Relaxed point defects in ZnAgGaTe3 (C222)

Each is one defect in a periodic cell, named by the atoms that it adds and removes. Nearby atoms may have rearranged, and its site needn't be the most stable one. Unless it was free, the lattice is the bulk crystal's, which may come from another functional.

Ag in place of one Te atom (Ag9Ga8Te23Zn8, charge -3), loosely relaxed in r2SCAN+rVV10:
48
Lattice="9.1214 -3.0802 -6.2918 9.1214 -3.0802 6.2918 -9.1214 -9.2405 0" pbc="T T T"
Ag 5.977 -6.228 -6.124
Ag 2.101 -9.791 -5.594
Te 4.308 -7.966 -4.702
Te 7.773 -4.438 -4.74
Ag 0.406 -11.446 -4.142
Zn 0.507 -8.933 -3.645
Ga 2.728 -12.202 -3.347
Ga 6.035 -9.328 -3.142
Ga 2.992 -6.26 -3.129
Zn 9.087 -6.076 -3.083
Ga 6.19 -3.076 -3.123
Te 4.564 -10.897 -1.672
Te -1.296 -10.773 -1.717
Te 7.602 -7.762 -1.66
Te 4.595 -4.68 -1.733
Te 10.656 -10.798 -1.526
Te 1.484 -7.66 -1.478
Te -1.503 -4.624 -1.512
Te 10.644 -4.742 -1.428
Ag -3.07 -9.248 -0.191
Zn 9.099 -9.264 -0.082
Ag 6.224 -12.301 0.004
Ag 3.189 -9.26 0.02
Ag 6.055 -6.227 -0.002
Ag 3.155 -3.093 -0.016
Zn 9.15 -3.128 -0.028
Zn 0.003 -6.09 0.057
Ag 12.307 -6.211 0.185
Te -1.496 -7.683 1.53
Te 1.5 -10.82 1.572
Te 7.634 -10.623 1.618
Te 10.614 -7.822 1.59
Te 1.464 -4.555 1.601
Te 7.659 -4.639 1.557
Te 4.662 -13.77 1.728
Te -4.507 -10.765 1.654
Te 4.569 -7.675 1.774
Zn 0.02 -9.187 3.121
Zn 9.094 -6.247 3.118
Ga 6.137 -3.075 3.069
Ga 2.999 -12.323 3.203
Ga 2.971 -6.112 3.181
Ga 5.987 -9.341 3.333
Te -1.44 -10.822 4.621
Te 10.607 -4.697 4.636
Te 4.624 -4.601 4.65
Te 4.17 -10.678 4.916
Zn 0.738 -11.704 5.885

Ag in place of one Te atom (Ag9Ga8Te23Zn8, charge -2, atomic moments summing to 0.6 μB), loosely relaxed in r2SCAN+rVV10:
48
Lattice="9.1214 -3.0802 -6.2918 9.1214 -3.0802 6.2918 -9.1214 -9.2405 0" pbc="T T T"
Ag 5.988 -6.216 -6.11
Ag 2.144 -9.8 -5.559
Te 4.329 -7.958 -4.689
Te 7.779 -4.446 -4.738
Ag 0.43 -11.45 -4.123
Zn 0.424 -8.931 -3.645
Ga 2.801 -12.196 -3.429
Ga 6.047 -9.332 -3.136
Ga 3.009 -6.241 -3.145
Zn 9.104 -6.086 -3.081
Ga 6.189 -3.106 -3.113
Te 4.557 -10.9 -1.689
Te -1.275 -10.797 -1.733
Te 4.577 -4.672 -1.709
Te 7.593 -7.758 -1.649
Te 10.651 -10.814 -1.476
Te 1.489 -7.664 -1.526
Te 10.696 -4.702 -1.493
Te -1.495 -4.605 -1.51
Ag -3.026 -9.276 -0.19
Ag 6.157 -12.322 0.024
Ag 3.151 -9.28 -0.018
Zn 9.066 -9.261 -0.04
Ag 6.044 -6.227 0.02
Zn 0.004 -6.121 0.038
Ag 3.123 -3.093 0.016
Zn 9.189 -3.14 -0.043
Ag 12.267 -6.23 0.14
Te -1.488 -7.688 1.536
Te 7.689 -4.647 1.545
Te -4.463 -10.791 1.643
Te 1.509 -10.828 1.584
Te 7.54 -10.618 1.648
Te 10.599 -7.808 1.605
Te 1.46 -4.592 1.61
Te 4.64 -13.833 1.727
Te 4.503 -7.672 1.754
Zn 0.032 -9.179 3.128
Zn 9.125 -6.196 3.143
Ga 6.156 -3.114 3.07
Ga 3.04 -12.32 3.181
Ga 2.942 -6.12 3.217
Ga 5.988 -9.219 3.311
Te -1.481 -10.788 4.614
Te 4.622 -4.627 4.643
Te 10.631 -4.618 4.688
Te 4.296 -10.683 4.849
Zn 0.615 -11.675 5.913

Ag in place of one Zn atom (Ag9Ga8Te24Zn7, charge -1), relaxed in r2SCAN+rVV10:
48
Lattice="9.1214 -3.0802 -6.2918 9.1214 -3.0802 6.2918 -9.1214 -9.2405 0" pbc="T T T"
Zn 9.088 -3.103 -6.278
Te 1.474 -10.824 -4.712
Te 7.648 -4.633 -4.684
Te 4.535 -7.674 -4.593
Ga 3.011 -12.321 -3.155
Ga 6.143 -9.224 -3.193
Zn 0.002 -9.235 -3.147
Zn 9.139 -6.207 -3.143
Ga 2.982 -6.14 -3.132
Ga 6.143 -3.103 -3.138
Te 4.589 -10.773 -1.712
Te 4.564 -4.622 -1.662
Te -1.473 -10.821 -1.581
Te 1.47 -7.658 -1.574
Te 7.638 -7.74 -1.571
Te 10.614 -4.616 -1.61
Te 7.603 -13.943 -1.523
Te 10.641 -10.696 -1.51
Ag 6.046 -12.319 0.011
Ag 3.083 -9.252 -0.028
Ag -3.092 -9.245 -0.029
Zn 9.156 -9.214 0.023
Ag 15.16 -9.24 0.006
Ag -6.042 -6.167 0.016
Ag 6.055 -6.179 0.022
Ag 12.198 -6.163 0.005
Zn -0.044 -6.137 -0.019
Ag 3.059 -3.077 0.015
Zn 9.149 -3.109 -0.022
Te 1.53 -10.882 1.501
Te -1.543 -7.608 1.502
Te 7.641 -10.734 1.579
Te 10.594 -7.688 1.613
Te 1.485 -4.68 1.57
Te 7.624 -4.567 1.574
Te 4.533 -7.704 1.691
Te 13.704 -4.645 1.696
Te 4.577 -1.547 1.687
Ga 2.98 -12.333 3.1
Ag 0.006 -9.235 3.13
Ga 6.112 -9.24 3.145
Zn 9.108 -6.109 3.148
Ga 2.977 -6.173 3.189
Ga 6.138 -3.075 3.194
Te 4.53 -10.788 4.583
Te 4.556 -4.624 4.601
Te 7.625 -7.699 4.681
Te 10.604 -4.579 4.721

Ag in place of one Ga atom (Ag9Ga7Te24Zn8, charge -2), relaxed in r2SCAN+rVV10:
48
Lattice="9.1214 -3.0802 -6.2918 9.1214 -3.0802 6.2918 -9.1214 -9.2405 0" pbc="T T T"
Te 1.397 -10.717 -4.823
Te 7.651 -4.571 -4.735
Te 4.588 -7.753 -4.598
Ag 2.915 -12.307 -3.176
Zn 0.019 -9.253 -3.206
Ga 6.142 -3.081 -3.158
Ga 3.014 -6.241 -3.144
Zn 9.13 -6.106 -3.1
Ga 6.124 -9.277 -3.031
Te 4.576 -4.664 -1.718
Te -1.439 -10.833 -1.609
Te 4.591 -10.757 -1.643
Te 10.586 -10.723 -1.608
Te 1.476 -7.701 -1.556
Te 7.669 -7.713 -1.586
Te -1.481 -4.649 -1.56
Te 10.549 -4.658 -1.512
Zn 9.097 -15.313 -0.036
Ag 6.102 -12.287 0.001
Ag -3.027 -9.293 -0.018
Ag 3.112 -9.241 0.028
Zn 9.117 -9.227 0.009
Ag 15.158 -9.236 0.019
Zn 0.003 -6.179 0.024
Ag 6.066 -6.179 0.009
Ag 12.171 -6.169 0.039
Zn 9.108 -3.169 -0.007
Ag 3.108 -3.114 -0.036
Te 1.47 -10.829 1.566
Te 7.631 -10.701 1.612
Te 10.637 -7.782 1.613
Te -1.502 -7.664 1.585
Te 1.456 -4.61 1.561
Te 7.66 -4.65 1.617
Te 4.593 -1.591 1.619
Te 4.579 -13.848 1.673
Te 4.525 -7.647 1.72
Ga 6.09 -3.084 3.039
Ga 2.995 -12.32 3.139
Zn -0.021 -9.252 3.129
Ga 6.105 -9.207 3.149
Zn 9.161 -6.188 3.162
Ga 2.96 -6.085 3.162
Te -1.536 -10.827 4.647
Te 4.576 -10.788 4.614
Te 4.561 -4.599 4.617
Te 10.607 -4.582 4.722
Ag 3.06 -9.215 6.25

Ag in place of one Ga atom (Ag9Ga7Te24Zn8, charge -1, atomic moments summing to 0.7 μB), loosely relaxed in r2SCAN+rVV10:
48
Lattice="9.1214 -3.0802 -6.2918 9.1214 -3.0802 6.2918 -9.1214 -9.2405 0" pbc="T T T"
Te 1.411 -10.735 -4.827
Te 7.648 -4.586 -4.73
Te 4.574 -7.741 -4.604
Ag 2.936 -12.32 -3.182
Zn 0.028 -9.269 -3.197
Ga 6.141 -3.091 -3.156
Ga 3.006 -6.22 -3.145
Zn 9.135 -6.121 -3.104
Ga 6.13 -9.257 -3.049
Te 4.587 -10.753 -1.665
Te 4.574 -4.659 -1.702
Te -1.427 -10.852 -1.604
Te 10.588 -10.722 -1.607
Te 1.482 -7.706 -1.561
Te 7.673 -7.717 -1.583
Te -1.475 -4.653 -1.555
Te 10.544 -4.644 -1.523
Zn 9.081 -15.325 -0.024
Ag 6.082 -12.272 0.006
Ag -3.016 -9.288 -0.044
Ag 3.109 -9.245 0.027
Zn 9.121 -9.229 0.02
Ag 15.159 -9.241 0.012
Zn 0.006 -6.184 0.033
Ag 6.074 -6.182 0
Ag 12.163 -6.167 0.027
Zn 9.119 -3.165 0.034
Ag 3.089 -3.105 -0.043
Te 1.479 -10.82 1.576
Te 7.645 -10.718 1.612
Te 10.621 -7.76 1.614
Te -1.507 -7.667 1.584
Te 1.469 -4.621 1.563
Te 7.633 -4.633 1.619
Te 4.602 -1.583 1.59
Te 4.575 -13.854 1.669
Te 4.548 -7.663 1.714
Ga 3 -12.322 3.144
Zn -0.021 -9.245 3.131
Ga 6.078 -3.069 3.066
Ga 6.123 -9.216 3.155
Zn 9.136 -6.175 3.165
Ga 2.976 -6.105 3.153
Te 4.578 -10.782 4.615
Te 4.553 -4.601 4.623
Te -1.545 -10.804 4.659
Te 10.592 -4.577 4.718
Ag 3.051 -9.216 6.246

Zn in place of one Te atom (Ag8Ga8Te23Zn9, charge +2), relaxed in r2SCAN+rVV10:
48
Lattice="9.1214 -3.0802 -6.2918 9.1214 -3.0802 6.2918 -9.1214 -9.2405 0" pbc="T T T"
Ag 6.021 -6.182 -6.23
Te 7.67 -4.596 -4.68
Te 4.507 -7.752 -4.526
Zn 1.991 -10.195 -4.158
Ga 3.093 -12.266 -3.15
Ga 6.114 -3.05 -3.177
Ga 6.189 -9.267 -3.103
Zn -0.08 -9.012 -3.054
Zn 9.215 -6.185 -3.143
Ga 2.968 -6.076 -3.132
Te -1.38 -10.831 -1.676
Te 4.603 -4.616 -1.682
Te 4.675 -10.819 -1.616
Te 10.502 -10.805 -1.556
Te 7.658 -7.689 -1.594
Te -1.51 -4.648 -1.569
Te 10.674 -4.547 -1.641
Te 1.508 -7.605 -1.53
Ag -2.972 -9.305 -0.083
Ag 3.09 -9.273 -0.057
Ag 12.185 -6.204 -0.053
Zn 9.079 -9.222 0.006
Ag 6.026 -6.212 0.016
Ag 3.084 -3.125 0.019
Zn 9.155 -3.118 -0.019
Ag 6.114 -12.413 0.101
Zn -0.045 -6.118 0.056
Te 1.479 -10.809 1.537
Te 10.572 -7.721 1.539
Te 7.612 -4.59 1.53
Te -4.565 -10.739 1.604
Te 7.592 -10.709 1.594
Te -1.501 -7.686 1.557
Te 1.52 -4.689 1.597
Te 4.526 -7.739 1.694
Te 13.623 -4.645 1.666
Ga 2.949 -12.316 3.113
Zn -0.013 -9.28 3.082
Zn 9.064 -6.187 3.095
Ga 6.048 -3.109 3.063
Ga 6.056 -9.233 3.21
Ga 2.975 -6.232 3.184
Te -1.565 -10.812 4.624
Te 4.56 -4.665 4.59
Te 4.51 -10.845 4.663
Te 10.625 -4.68 4.666
Zn 8.75 -3.445 5.875
Ag 3.097 -9.15 6.256

Zn in place of one Te atom (Ag8Ga8Te23Zn9, charge +1, atomic moments summing to 0.6 μB), relaxed in r2SCAN+rVV10:
48
Lattice="9.1214 -3.0802 -6.2918 9.1214 -3.0802 6.2918 -9.1214 -9.2405 0" pbc="T T T"
Ag 6.026 -6.196 -6.192
Te 7.667 -4.572 -4.665
Te 4.512 -7.769 -4.518
Zn 1.809 -10.34 -4.315
Ga 3.067 -12.241 -3.313
Zn 0.017 -9.027 -3.212
Ga 6.168 -9.284 -3.075
Ga 2.982 -6.12 -3.107
Zn 9.206 -6.146 -3.103
Ga 6.131 -3.019 -3.14
Te -1.351 -10.778 -1.692
Te 4.612 -4.622 -1.683
Te 10.701 -4.527 -1.654
Te 4.638 -10.848 -1.645
Te 10.489 -10.771 -1.553
Te 7.644 -7.683 -1.585
Te -1.508 -4.639 -1.555
Te 1.49 -7.612 -1.521
Ag -2.977 -9.313 -0.071
Ag 3.097 -9.276 -0.058
Ag 12.182 -6.185 -0.059
Zn 9.163 -3.11 -0.056
Zn 9.052 -9.208 0.031
Ag 3.093 -3.149 0.031
Ag 6.09 -12.393 0.096
Ag 6.024 -6.201 0.052
Zn -0.035 -6.126 0.053
Te 1.474 -10.808 1.545
Te 7.67 -4.609 1.539
Te 7.542 -10.669 1.608
Te -1.507 -7.679 1.565
Te 10.611 -7.747 1.553
Te 1.483 -4.66 1.611
Te 4.616 -1.571 1.614
Te 4.494 -7.721 1.71
Te 13.625 -4.645 1.682
Ga 2.954 -12.309 3.118
Zn -0.015 -9.265 3.088
Zn 9.104 -6.216 3.105
Ga 6.098 -3.144 3.079
Ga 6.034 -9.211 3.227
Ga 2.956 -6.192 3.187
Te 4.577 -4.673 4.613
Te -1.547 -10.81 4.65
Te 4.5 -10.842 4.683
Te 10.643 -4.681 4.68
Zn 8.784 -3.433 5.904
Ag 3.078 -9.133 6.253

Ga in place of one Te atom (Ag8Ga9Te23Zn8, charge +3), relaxed in r2SCAN+rVV10:
48
Lattice="9.1214 -3.0802 -6.2918 9.1214 -3.0802 6.2918 -9.1214 -9.2405 0" pbc="T T T"
Ag 5.941 -6.239 -6.245
Te 7.6 -4.647 -4.695
Te 4.473 -7.807 -4.465
Ga 2.115 -10.045 -4.08
Ga 3.186 -12.295 -3.171
Zn 9.205 -6.164 -3.157
Ga 6.111 -3.048 -3.184
Ga 6.234 -9.295 -3.07
Zn -0.094 -8.963 -3.069
Ga 2.951 -6.044 -3.112
Te -1.345 -10.834 -1.713
Te 4.617 -4.619 -1.672
Te 10.691 -4.524 -1.68
Te 4.696 -10.83 -1.583
Te 10.495 -10.784 -1.554
Te 7.673 -7.678 -1.591
Te -1.533 -4.649 -1.574
Te 1.484 -7.569 -1.515
Ag -2.936 -9.33 -0.102
Ag 3.065 -9.27 -0.085
Ag 12.173 -6.201 -0.08
Zn 9.078 -9.21 0.028
Ag 6.026 -6.229 0.027
Ag 3.071 -3.132 -0.002
Zn 9.17 -3.123 -0.019
Ag 6.132 -12.447 0.128
Zn -0.088 -6.088 0.095
Te 1.483 -10.809 1.535
Te 10.574 -7.703 1.543
Te 7.626 -4.605 1.516
Te -4.528 -10.775 1.571
Te 7.565 -10.684 1.589
Te -1.5 -7.708 1.563
Te 1.508 -4.672 1.592
Te 4.501 -7.745 1.683
Te 13.602 -4.656 1.661
Ga 2.937 -12.325 3.115
Zn 0.004 -9.286 3.091
Zn 9.063 -6.179 3.105
Ga 6.077 -3.125 3.056
Ga 6.026 -9.227 3.212
Ga 2.96 -6.221 3.165
Te -1.562 -10.814 4.624
Te 4.551 -4.662 4.575
Te 4.517 -10.873 4.672
Te 10.612 -4.675 4.677
Zn 8.708 -3.475 5.89
Ag 3.124 -9.13 6.211

Ga in place of one Te atom (Ag8Ga9Te23Zn8, charge -3), relaxed in r2SCAN+rVV10:
48
Lattice="9.1214 -3.0802 -6.2918 9.1214 -3.0802 6.2918 -9.1214 -9.2405 0" pbc="T T T"
Zn 0.111 -12.26 -6.248
Ag 2.921 -9.157 -6.051
Ga 1.396 -10.798 -4.931
Te 7.595 -4.57 -4.707
Te 4.606 -7.669 -4.535
Ga 2.73 -12.1 -3.367
Zn 0.421 -9.276 -3.344
Ga 6.087 -9.307 -3.054
Ga 3.021 -6.154 -3.063
Zn 9.075 -6.079 -3.087
Ga 6.183 -3.026 -3.101
Te 4.519 -10.859 -1.662
Te -1.358 -10.74 -1.631
Te 7.641 -7.752 -1.564
Te -1.513 -4.716 -1.604
Te 4.584 -4.575 -1.638
Te 1.491 -7.62 -1.494
Te 10.612 -4.59 -1.548
Ag -3.078 -9.33 -0.062
Ag 6.127 -12.355 -0.032
Ag 3.104 -9.252 0.017
Zn 9.108 -9.306 -0.004
Ag 5.988 -6.246 0.009
Zn 9.093 -3.115 -0.013
Ag 3.073 -3.009 0.01
Zn -0.027 -6.115 0.063
Ag 12.204 -6.12 0.074
Te 7.627 -4.664 1.547
Te 1.465 -10.837 1.592
Te 7.732 -10.837 1.582
Te 10.633 -7.805 1.57
Te -1.528 -7.684 1.582
Te 1.417 -4.549 1.588
Te 4.575 -13.794 1.747
Te -4.591 -10.739 1.725
Te 4.531 -7.723 1.772
Zn -0.058 -9.29 3.15
Zn 9.095 -6.263 3.094
Ga 2.927 -6.13 3.131
Ga 6.074 -3.108 3.059
Ga 2.933 -12.334 3.25
Ga 6.072 -9.443 3.162
Te 4.528 -4.617 4.627
Te -1.507 -10.929 4.66
Te 1.469 -7.705 4.691
Te 10.5 -4.687 4.669
Te 4.37 -10.742 4.814
Ag 6.071 -6.188 6.252

Ga in place of one Te atom (Ag8Ga9Te23Zn8, charge +2, atomic moments summing to 0.7 μB), relaxed in r2SCAN+rVV10:
48
Lattice="9.1214 -3.0802 -6.2918 9.1214 -3.0802 6.2918 -9.1214 -9.2405 0" pbc="T T T"
Ag 5.938 -6.261 -6.209
Te 7.604 -4.63 -4.694
Te 4.465 -7.819 -4.458
Ga 1.968 -10.17 -4.219
Ga 3.145 -12.236 -3.304
Zn 0.008 -8.964 -3.169
Ga 6.13 -3.029 -3.161
Ga 2.959 -6.073 -3.089
Zn 9.199 -6.138 -3.136
Ga 6.207 -9.308 -3.044
Te -1.324 -10.788 -1.729
Te 4.626 -4.62 -1.675
Te 10.701 -4.5 -1.704
Te 4.661 -10.848 -1.598
Te 10.487 -10.769 -1.551
Te 7.663 -7.673 -1.587
Te -1.524 -4.644 -1.558
Te 1.49 -7.573 -1.486
Ag -2.941 -9.341 -0.088
Ag 3.087 -9.269 -0.052
Ag 12.155 -6.175 -0.095
Zn 9.176 -3.109 -0.054
Zn 9.06 -9.201 0.04
Ag 6.029 -6.217 0.048
Ag 3.077 -3.155 0.011
Ag 6.102 -12.431 0.132
Zn -0.067 -6.104 0.087
Te 1.476 -10.808 1.545
Te 10.601 -7.724 1.55
Te 7.661 -4.604 1.522
Te 7.547 -10.67 1.6
Te -1.508 -7.698 1.571
Te 1.487 -4.661 1.608
Te 4.618 -1.576 1.586
Te 4.499 -7.726 1.707
Te 13.599 -4.665 1.68
Ga 2.94 -12.322 3.119
Zn -0.006 -9.277 3.096
Zn 9.08 -6.204 3.103
Ga 6.096 -3.142 3.072
Ga 6.03 -9.22 3.224
Ga 2.954 -6.198 3.177
Te -1.556 -10.811 4.646
Te 4.563 -4.669 4.601
Te 4.519 -10.875 4.677
Te 10.625 -4.686 4.682
Zn 8.726 -3.479 5.886
Ag 3.133 -9.111 6.196

Ga in place of one Te atom (Ag8Ga9Te23Zn8, charge -2, atomic moments summing to 0.5 μB), relaxed in r2SCAN+rVV10:
48
Lattice="9.1214 -3.0802 -6.2918 9.1214 -3.0802 6.2918 -9.1214 -9.2405 0" pbc="T T T"
Ag 2.917 -9.22 -6.174
Ag 6.034 -6.185 -6.234
Ga 1.357 -10.78 -4.828
Te 7.661 -4.547 -4.738
Te 4.533 -7.743 -4.548
Ga 2.798 -12.105 -3.354
Zn 0.343 -9.214 -3.307
Ga 6.095 -9.303 -3.067
Ga 3.014 -6.159 -3.077
Zn 9.094 -6.079 -3.095
Ga 6.2 -3.048 -3.131
Te 4.556 -10.857 -1.653
Te 4.596 -4.589 -1.674
Te -1.376 -10.763 -1.633
Te 10.529 -10.783 -1.586
Te 7.626 -7.735 -1.578
Te -1.525 -4.676 -1.568
Te 10.639 -4.581 -1.57
Te 1.5 -7.611 -1.482
Ag 6.14 -12.339 0.009
Ag -3.071 -9.347 -0.043
Ag 3.096 -9.28 0.012
Zn 9.06 -9.278 0.021
Zn -8.935 -9.133 -0.016
Ag 5.995 -6.221 0.016
Ag 12.19 -6.145 0.048
Ag 3.076 -3.062 0.016
Zn 9.105 -3.125 -0.032
Zn -0.028 -6.123 0.065
Te 1.463 -10.848 1.587
Te 10.621 -7.8 1.572
Te -1.534 -7.686 1.573
Te 1.437 -4.589 1.611
Te 7.628 -4.646 1.557
Te 4.585 -13.836 1.712
Te 7.649 -10.76 1.656
Te 4.528 -1.533 1.722
Te 4.501 -7.706 1.755
Zn -0.073 -9.3 3.135
Zn 9.097 -6.246 3.102
Ga 6.083 -3.106 3.082
Ga 2.957 -12.362 3.189
Ga 6.055 -9.311 3.189
Ga 2.923 -6.141 3.181
Te 4.543 -4.638 4.631
Te -1.51 -10.908 4.676
Te 4.442 -10.79 4.722
Te 10.549 -4.684 4.665

Ga in place of one Ag atom (Ag7Ga9Te24Zn8, charge +2), relaxed in r2SCAN+rVV10:
48
Lattice="9.1214 -3.0802 -6.2918 9.1214 -3.0802 6.2918 -9.1214 -9.2405 0" pbc="T T T"
Ag 3.037 -9.256 -6.272
Te 1.403 -10.771 -4.706
Te 4.547 -7.663 -4.665
Te 7.614 -4.559 -4.672
Ga 2.952 -12.227 -3.167
Ga 6.048 -9.205 -3.168
Zn 9.11 -6.162 -3.153
Ga 2.984 -6.148 -3.175
Zn -0.009 -9.152 -3.132
Ga 6.041 -3.116 -3.125
Te 4.559 -10.782 -1.694
Te 7.649 -7.785 -1.624
Te -4.524 -7.742 -1.597
Te 1.506 -7.663 -1.579
Te 4.545 -4.668 -1.645
Te -1.489 -4.586 -1.552
Te 10.594 -4.55 -1.622
Te -1.511 -10.774 -1.504
Zn 0.03 -6.12 -0.076
Ag 6.044 -12.325 -0.001
Zn 9.132 -9.273 -0.013
Ga -3.048 -9.237 0.004
Ag 3.085 -9.233 -0.003
Ag 15.139 -9.134 -0.02
Ag 6.058 -6.256 -0.013
Zn 18.201 -6.158 0.008
Ag 12.147 -6.123 -0.009
Ag 3.055 -3.097 0.001
Zn 0.054 -12.331 0.074
Te -1.501 -7.701 1.503
Te 10.594 -7.738 1.548
Te 7.647 -4.639 1.532
Te 1.559 -10.828 1.613
Te -4.535 -10.733 1.599
Te 7.617 -10.746 1.577
Te 1.471 -4.667 1.581
Te 4.569 -7.745 1.73
Te 13.677 -4.626 1.684
Zn 0.03 -9.311 3.14
Ga 3.004 -6.165 3.145
Zn 9.139 -6.177 3.125
Ga 6.206 -3.112 3.109
Ga 2.979 -12.423 3.186
Ga 6.207 -9.206 3.173
Te 4.532 -4.538 4.555
Te -1.497 -10.805 4.696
Te 1.481 -7.701 4.679
Te 10.561 -4.613 4.749

Zn in place of one Ag atom (Ag19Ga20Te60Zn21, charge +1), relaxed in r2SCAN+rVV10:
120
Lattice="9.1214 3.0802 12.5835 -9.1214 3.0802 12.5835 0 -12.3207 12.5835" pbc="T T T"
Zn 0.002 -3.068 3.153
Te 1.515 -1.495 4.692
Zn 0.014 0.01 6.288
Te 1.492 -4.649 7.87
Te -1.47 -1.478 7.897
Te 1.457 1.517 7.909
Te -4.568 1.539 7.962
Zn 0.007 -3.079 9.442
Ga -3.032 0 9.446
Ga 3.003 0.01 9.447
Te -4.562 -1.551 10.914
Te 4.57 1.543 10.907
Te 1.499 -7.686 11.003
Te -1.465 -4.665 10.997
Te 1.465 -1.479 11.007
Te -1.517 1.55 11.068
Zn 0.014 -6.168 12.586
Ag -3.063 -3.107 12.578
Ag 3.045 -3.059 12.58
Ag -6.044 0.009 12.595
Zn 0.014 0.005 12.625
Ag 6.051 0.003 12.59
Zn -3.053 3.082 12.586
Zn 9.101 3.079 12.583
Te 1.457 -10.788 14.15
Te -1.483 -7.669 14.155
Te 1.491 -4.651 14.163
Te -1.467 -1.538 14.154
Te 1.51 1.51 14.168
Te -4.507 1.592 14.212
Te 7.639 1.571 14.169
Te -4.564 -4.635 14.259
Te 4.567 -1.543 14.265
Zn -0.016 -9.216 15.741
Ga -2.99 -6.164 15.729
Ga 2.995 -6.15 15.741
Ga -6.121 -3.085 15.722
Zn 0.013 -3.102 15.747
Ga 6.136 -3.073 15.741
Ga -2.943 -0.012 15.713
Ga 3.017 -0.008 15.745
Zn 0.004 3.043 15.716
Ga -6.139 3.135 15.707
Ga 6.131 3.082 15.735
Te -4.565 -7.701 17.192
Te 4.573 -4.621 17.203
Te -4.556 -1.512 17.167
Te 4.571 1.545 17.208
Te -1.478 -10.808 17.302
Te 1.487 -7.667 17.3
Te -1.492 -4.652 17.307
Te 7.65 -1.559 17.31
Te 1.487 -1.512 17.296
Te -1.485 1.513 17.297
Ag -3.074 -9.237 18.873
Ag 3.033 -9.246 18.901
Ag -6.061 -6.165 18.883
Zn 0.008 -6.154 18.876
Ag 6.071 -6.176 18.861
Zn -9.113 -3.08 18.877
Ag -3.097 -3.079 18.876
Ag 3.066 -3.081 18.877
Ag -6.058 0.002 18.874
Zn 0.007 -0.005 18.875
Ag 6.072 0.019 18.896
Ag -3.074 3.081 18.881
Ag 3.038 3.085 18.856
Te 7.653 -4.604 20.444
Te -1.491 -1.508 20.444
Te -1.484 -7.671 20.456
Te 4.57 -7.706 20.544
Te 1.486 -4.648 20.457
Te 4.574 -1.541 20.549
Te 1.487 1.508 20.452
Te -1.475 4.646 20.452
Te -4.555 -4.648 20.583
Te -4.565 1.543 20.559
Ga -6.139 -9.299 22.046
Zn -0.004 -9.203 22.041
Ga 6.129 -9.243 22.016
Ga 3.015 -6.154 22.008
Ga -2.945 -6.147 22.04
Ga -6.122 -3.077 22.03
Zn 0.012 -3.058 22.006
Ga 6.136 -3.089 22.014
Ga -2.991 0.005 22.022
Ga 2.995 -0.013 22.01
Zn -0.013 3.058 22.016
Te -4.51 -7.751 23.54
Te 4.564 -4.617 23.488
Te -4.567 -1.524 23.491
Te 1.507 -7.669 23.586
Te 7.636 -7.735 23.583
Te -1.471 -4.622 23.6
Te 1.49 -1.509 23.589
Te -1.487 1.509 23.596
Te 1.462 4.626 23.606
Zn 0.01 -6.165 25.131
Ag 3.078 -9.239 25.168
Ag -6.049 -6.175 25.163
Ag 6.054 -6.161 25.161
Ag -3.07 -3.053 25.178
Ag 3.044 -3.1 25.177
Zn 0.011 0.008 25.166
Te -1.518 -7.71 26.688
Te 1.463 -4.68 26.749
Te 4.573 -7.702 26.843
Te -4.563 -4.612 26.839
Te -1.465 -1.498 26.755
Te 1.495 1.526 26.752
Ga -3.035 -6.16 28.312
Ga 3.005 -6.171 28.305
Zn 0.004 -3.082 28.316
Te -4.573 -7.699 29.793
Te 1.461 -7.677 29.847
Te -1.475 -4.684 29.859
Te 1.492 -1.511 29.883
Zn 0.014 -6.17 31.467
Te 1.513 -4.666 33.065
Zn 0.002 -3.092 34.606
